Relaxed point defects in TaCu3S2Se2 (F-43m)

Each is one defect in a periodic cell, named by the atoms that it adds and removes. Nearby atoms may have rearranged, and its site needn't be the most stable one. Unless it was free, the lattice is the bulk crystal's, which may come from another functional.

Hf in place of one Ta atom (Cu48HfS32Se32Ta15, charge -1), relaxed in r2SCAN:
128
Lattice="-11.1643 0 11.1643 0 11.1643 11.1643 -11.1643 11.1643 0" pbc="T T T"
Ta -5.58 5.58 -0.001
Ta -11.162 11.162 0.001
Cu -5.58 5.583 2.755
Cu -11.163 11.164 2.755
Se -4.167 4.174 4.169
Se -6.988 6.995 4.172
Se -9.751 9.754 4.168
Se -12.571 12.576 4.17
Cu -5.578 2.758 5.58
Ta -11.163 5.579 5.583
Cu -8.404 5.581 5.58
Ta -5.578 5.582 5.582
Cu -2.753 5.582 5.583
Cu -11.161 8.339 5.579
Cu -5.577 8.41 5.582
Ta -16.744 11.162 5.582
Cu -13.988 11.164 5.577
Ta -11.162 11.163 5.583
Cu -8.335 11.163 5.579
Ta -5.58 11.163 5.582
Cu -11.161 13.991 5.578
Ta -11.161 16.743 5.582
S -9.829 6.914 6.913
S -6.915 9.83 6.916
S -15.412 12.498 6.913
S -12.497 15.411 6.917
Se -6.99 4.173 6.993
Se -4.168 6.996 6.991
Se -12.575 9.753 6.99
Se -9.751 12.577 6.988
Cu -11.16 5.579 8.338
Cu -16.749 11.167 8.337
Cu -5.578 11.166 8.336
Cu -11.163 16.749 8.337
Cu -5.575 5.582 8.407
Cu -11.16 11.163 8.405
Se -9.749 4.171 9.753
S -6.91 6.914 9.832
Se -12.571 6.991 9.754
Se -15.336 9.756 9.75
S -9.83 9.833 9.832
Se -4.167 9.756 9.751
S -12.491 12.494 9.834
Se -18.156 12.577 9.754
Se -6.986 12.578 9.754
Se -9.749 15.341 9.752
S -15.409 15.413 9.829
Se -12.571 18.16 9.754
Cu -11.162 2.757 11.164
Cu -13.987 5.577 11.163
Ta -11.161 5.582 11.165
Cu -8.335 5.58 11.165
Cu -16.747 8.339 11.164
Cu -5.576 8.34 11.162
Cu -11.16 8.407 11.165
Cu -19.57 11.163 11.163
Ta -16.744 11.164 11.164
Cu -13.92 11.165 11.165
Ta -11.162 11.162 11.164
Cu -8.403 11.164 11.162
Ta -5.58 11.165 11.164
Cu -2.753 11.165 11.165
Cu -11.162 13.924 11.164
Cu -16.746 13.992 11.162
Cu -5.574 13.992 11.165
Ta -16.744 16.744 11.165
Cu -13.988 16.749 11.161
Ta -11.162 16.746 11.165
Cu -8.335 16.75 11.167
Cu -11.16 19.574 11.165
S -15.412 6.915 12.495
S -12.495 9.832 12.497
S -20.996 12.495 12.494
S -9.832 12.495 12.493
S -18.077 15.414 12.492
S -6.915 15.412 12.499
S -15.413 18.079 12.487
S -12.496 20.996 12.497
Se -12.574 4.17 12.576
Se -9.75 6.992 12.575
Se -18.157 9.754 12.576
Se -6.988 9.754 12.576
Se -15.337 12.578 12.574
Se -4.167 12.577 12.573
Se -12.575 15.34 12.577
Se -9.751 18.16 12.575
Cu -11.163 11.165 13.922
Cu -16.744 16.748 13.909
Cu -11.159 5.577 13.99
Cu -16.744 11.162 13.989
Cu -5.573 11.165 13.99
Cu -11.158 16.748 13.991
Se -9.749 9.755 15.336
Se -12.571 12.578 15.34
Se -15.291 15.299 15.294
Se -18.194 18.199 15.296
S -12.491 6.913 15.414
S -15.409 9.831 15.411
S -18.074 12.488 15.414
S -6.91 12.497 15.414
S -20.999 15.413 15.413
S -9.826 15.412 15.412
S -12.485 18.077 15.417
S -15.41 21.003 15.412
Cu -11.161 8.339 16.749
Cu -13.988 11.162 16.748
Ta -11.162 11.163 16.747
Cu -8.335 11.166 16.749
Cu -16.742 13.912 16.742
Cu -19.579 16.743 16.744
Hf -16.743 16.747 16.746
Cu -16.743 19.584 16.744
Cu -11.157 13.991 16.751
Cu -13.907 16.746 16.751
S -15.413 12.49 18.075
S -12.489 15.413 18.081
S -21.002 18.077 18.076
S -18.078 21.002 18.079
Se -12.574 9.753 18.159
Se -9.751 12.575 18.158
Se -18.194 15.297 18.197
Se -15.293 18.201 18.196
Cu -11.16 11.162 19.572
Cu -16.739 16.747 19.581
S -12.491 12.494 20.998
S -15.41 15.414 21.001
S -18.074 18.077 21.005
S -20.993 20.997 20.996

Hf in place of one Ta atom (Cu48HfS32Se32Ta15, charge +1, atomic moments summing to 1.7 μB), relaxed in r2SCAN:
128
Lattice="-11.1643 0 11.1643 0 11.1643 11.1643 -11.1643 11.1643 0" pbc="T T T"
Ta -5.576 5.582 0.01
Cu -5.576 5.585 2.758
Cu -11.158 11.165 2.753
Se -4.163 4.177 4.166
Se -6.986 6.995 4.169
Se -9.748 9.757 4.166
Se -12.566 12.578 4.167
Ta -5.577 0.012 5.579
Cu -5.574 2.765 5.577
Ta -11.149 5.581 5.582
Cu -8.398 5.584 5.577
Ta -5.576 5.584 5.58
Cu -2.754 5.584 5.581
Ta -0.007 5.581 5.581
Cu -11.156 8.34 5.582
Cu -5.574 8.406 5.58
Cu -13.984 11.172 5.578
Ta -11.159 11.165 5.581
Cu -8.334 11.161 5.583
Ta -5.577 11.151 5.581
Cu -11.158 13.993 5.582
S -9.822 6.917 6.913
S -6.913 9.828 6.917
S -15.409 12.502 6.912
S -12.499 15.412 6.916
Se -6.988 4.176 6.993
Se -4.164 6.996 6.99
Se -12.572 9.759 6.993
Se -9.75 12.576 6.992
Cu -11.152 5.587 8.339
Cu -16.74 11.172 8.336
Cu -5.58 11.164 8.337
Cu -11.164 16.743 8.337
Cu -5.571 5.585 8.401
Cu -11.155 11.164 8.407
Se -15.328 9.76 9.75
Se -4.162 9.76 9.749
Se -9.745 4.175 9.75
S -6.908 6.918 9.825
Se -12.567 6.995 9.753
S -9.826 9.834 9.83
S -12.488 12.495 9.833
Se -18.153 12.579 9.754
Se -6.987 12.578 9.754
Se -9.747 15.34 9.752
S -15.406 15.415 9.824
Se -12.566 18.162 9.752
Cu -11.157 2.758 11.162
Cu -13.982 5.587 11.168
Ta -11.158 5.584 11.164
Cu -8.334 5.589 11.157
Ta -5.577 5.583 11.152
Cu -16.737 8.341 11.163
Cu -5.576 8.342 11.157
Cu -11.156 8.409 11.163
Ta -22.323 11.164 11.163
Cu -19.568 11.166 11.16
Ta -16.741 11.167 11.162
Cu -13.915 11.166 11.163
Ta -11.159 11.163 11.163
Cu -8.403 11.166 11.159
Ta -5.577 11.167 11.163
Cu -2.75 11.166 11.162
Cu -11.158 13.924 11.163
Cu -16.739 13.995 11.16
Cu -5.574 13.994 11.163
Cu -13.983 16.746 11.152
Ta -11.159 16.748 11.164
Cu -8.333 16.745 11.17
Cu -11.155 19.576 11.163
S -15.409 6.918 12.498
S -12.493 9.834 12.496
S -20.993 12.496 12.492
S -9.829 12.496 12.492
S -18.077 15.424 12.484
S -6.912 15.413 12.502
S -15.408 18.076 12.478
S -12.492 20.999 12.495
Se -12.57 4.175 12.576
Se -9.747 6.996 12.573
Se -18.155 9.758 12.572
Se -6.989 9.759 12.573
Se -15.33 12.578 12.57
Se -4.162 12.579 12.57
Se -12.572 15.341 12.574
Se -9.747 18.161 12.574
Cu -11.16 11.166 13.918
Cu -16.736 16.752 13.9
Cu -11.16 5.587 13.987
Cu -16.735 11.161 13.986
Cu -5.574 11.172 13.986
Cu -11.149 16.745 13.988
Se -9.747 9.759 15.33
Se -12.566 12.577 15.335
Se -15.29 15.311 15.295
Se -18.19 18.19 15.297
S -12.494 6.916 15.412
S -15.405 9.829 15.408
S -18.069 12.482 15.416
S -6.908 12.502 15.411
S -21.005 15.42 15.409
S -9.821 15.413 15.41
S -12.476 18.073 15.414
S -15.409 21.013 15.411
Cu -11.158 8.34 16.742
Cu -13.983 11.16 16.74
Ta -11.158 11.165 16.745
Cu -8.334 11.172 16.742
Cu -16.733 13.906 16.738
Cu -11.154 13.993 16.747
Cu -19.583 16.744 16.743
Hf -16.741 16.749 16.746
Cu -13.895 16.75 16.75
Cu -16.737 19.595 16.739
S -15.413 12.482 18.072
S -12.48 15.421 18.083
S -21.007 18.072 18.077
S -18.073 21.011 18.074
Se -12.569 9.757 18.158
Se -9.749 12.577 18.158
Se -18.188 15.307 18.196
Se -15.292 18.195 18.192
Cu -11.155 11.165 19.571
Cu -16.729 16.754 19.587
S -12.487 12.496 20.996
S -15.404 15.423 21.007
S -18.073 18.073 21.011
S -20.99 20.999 20.994

Hf in place of one Ta atom (Cu48HfS32Se32Ta15, atomic moments summing to 0.8 μB), relaxed in r2SCAN:
128
Lattice="-11.1643 0 11.1643 0 11.1643 11.1643 -11.1643 11.1643 0" pbc="T T T"
Ta -5.577 5.583 0.009
Cu -5.577 5.586 2.759
Cu -11.16 11.166 2.754
Se -4.164 4.179 4.167
Se -6.985 6.998 4.171
Se -9.749 9.759 4.168
Se -12.568 12.579 4.169
Ta -5.577 0.011 5.582
Cu -5.575 2.764 5.579
Ta -11.152 5.583 5.583
Cu -8.399 5.585 5.58
Ta -5.576 5.586 5.582
Cu -2.754 5.586 5.582
Ta -0.005 5.583 5.582
Cu -11.159 8.34 5.581
Cu -5.573 8.406 5.582
Cu -13.986 11.167 5.578
Ta -11.16 11.167 5.583
Cu -8.334 11.161 5.585
Ta -5.577 11.153 5.582
Cu -11.16 13.993 5.581
S -9.824 6.92 6.913
S -6.914 9.827 6.918
S -15.409 12.504 6.912
S -12.5 15.413 6.917
Se -6.987 4.178 6.994
Se -4.164 6.999 6.993
Se -12.572 9.76 6.994
Se -9.751 12.58 6.991
Cu -11.153 5.587 8.34
Cu -16.742 11.171 8.337
Cu -5.582 11.16 8.339
Cu -11.166 16.745 8.339
Cu -5.571 5.586 8.405
Cu -11.155 11.165 8.407
Se -9.745 4.176 9.751
S -6.907 6.919 9.829
Se -12.568 6.995 9.755
Se -15.33 9.762 9.75
S -9.827 9.835 9.832
Se -4.164 9.759 9.752
S -12.488 12.497 9.834
Se -18.153 12.58 9.753
Se -6.985 12.581 9.757
Se -9.747 15.343 9.753
S -15.406 15.416 9.826
Se -12.568 18.163 9.754
Cu -11.158 2.759 11.163
Cu -13.984 5.585 11.17
Ta -11.158 5.585 11.165
Cu -8.333 5.587 11.16
Ta -5.577 5.584 11.158
Cu -16.739 8.341 11.165
Cu -5.575 8.341 11.162
Cu -11.157 8.409 11.165
Ta -22.324 11.164 11.164
Cu -19.568 11.165 11.162
Ta -16.741 11.169 11.164
Cu -13.916 11.167 11.166
Ta -11.16 11.164 11.165
Cu -8.402 11.165 11.162
Ta -5.577 11.168 11.165
Cu -2.75 11.167 11.165
Cu -11.159 13.925 11.165
Cu -16.741 13.994 11.16
Cu -5.573 13.993 11.17
Cu -13.985 16.749 11.158
Ta -11.16 16.748 11.165
Cu -8.333 16.748 11.172
Cu -11.156 19.575 11.165
S -15.409 6.92 12.5
S -12.493 9.834 12.498
S -20.994 12.497 12.493
S -9.83 12.497 12.493
S -18.078 15.419 12.485
S -6.913 15.414 12.505
S -15.411 18.078 12.485
S -12.493 20.998 12.497
Se -12.57 4.175 12.578
Se -9.747 6.997 12.574
Se -18.154 9.759 12.575
Se -6.988 9.759 12.577
Se -15.332 12.582 12.572
Se -4.163 12.58 12.575
Se -12.573 15.342 12.577
Se -9.749 18.163 12.575
Cu -11.161 11.167 13.92
Cu -16.746 16.747 13.903
Cu -11.16 5.588 13.988
Cu -16.733 11.16 13.988
Cu -5.573 11.169 13.989
Cu -11.152 16.747 13.99
Se -9.747 9.761 15.332
Se -12.566 12.581 15.338
Se -15.289 15.319 15.293
Se -18.189 18.206 15.294
S -12.493 6.92 15.413
S -15.405 9.829 15.41
S -18.068 12.483 15.415
S -6.908 12.504 15.413
S -21.006 15.421 15.409
S -9.822 15.415 15.412
S -12.479 18.074 15.416
S -15.413 21.009 15.414
Cu -11.157 8.341 16.745
Cu -13.984 11.16 16.743
Ta -11.158 11.167 16.746
Cu -8.332 11.167 16.747
Cu -16.734 13.904 16.741
Cu -11.152 13.993 16.749
Cu -19.584 16.745 16.737
Hf -16.739 16.76 16.744
Cu -16.736 19.588 16.745
Cu -13.896 16.746 16.758
S -15.414 12.483 18.076
S -12.479 15.42 18.086
S -21.006 18.075 18.078
S -18.07 21.009 18.078
Se -12.568 9.757 18.159
Se -9.747 12.578 18.159
Se -18.186 15.318 18.196
Se -15.29 18.206 18.196
Cu -11.155 11.165 19.572
Cu -16.726 16.75 19.589
S -12.487 12.497 20.998
S -15.405 15.42 21.01
S -18.071 18.077 21.011
S -20.991 20.999 20.996
